Relaxed structures from a DFT study of the gas-phase abstraction MoO2F2 + SiH3 → MoO2F + SiH3F

They can include metastable forms and fragments. Learned potentials proposed many of the starting structures.

The products' complex (2 F, 3 H, 1 Mo, 2 O and 1 Si atoms, doublet), relaxed in ωB97X-D3(BJ):
9
pbc="F F F"
Mo -0.953 -1.494 -0.386
F 0.122 -0.338 -1.483
F -0.173 0.056 0.989
O -2.595 -1.441 -0.725
O -0.342 -3.047 -0.213
Si 0.813 1.329 0.498
H 0.048 2.14 -0.46
H 2.071 0.754 0.001
H 1.009 2.041 1.778

The reactants' complex (2 F, 3 H, 1 Mo, 2 O and 1 Si atoms, doublet), relaxed in ωB97X-D3(BJ):
9
pbc="F F F"
Mo 1.327 -0.675 0.201
F 0.733 -0.138 1.874
F 0.267 -1.836 -0.784
O 1.784 0.633 -0.716
O 2.713 -1.537 0.509
Si -1.441 0.749 -0.229
H -1.653 0.768 -1.697
H -2.451 -0.07 0.488
H -1.28 2.104 0.353

The reactants' complex (2 F, 3 H, 1 Mo, 2 O and 1 Si atoms, doublet), relaxed in ωB97X-D3(BJ):
9
pbc="F F F"
Mo -0.846 -0.619 -0.772
F -1.605 1.038 -0.314
F -2.293 -1.149 -1.813
O 0.544 -0.579 -1.705
O -0.609 -1.711 0.475
Si 1.019 0.625 0.867
H 1.354 1.871 0.146
H 0.29 0.846 2.134
H 2.146 -0.322 0.981
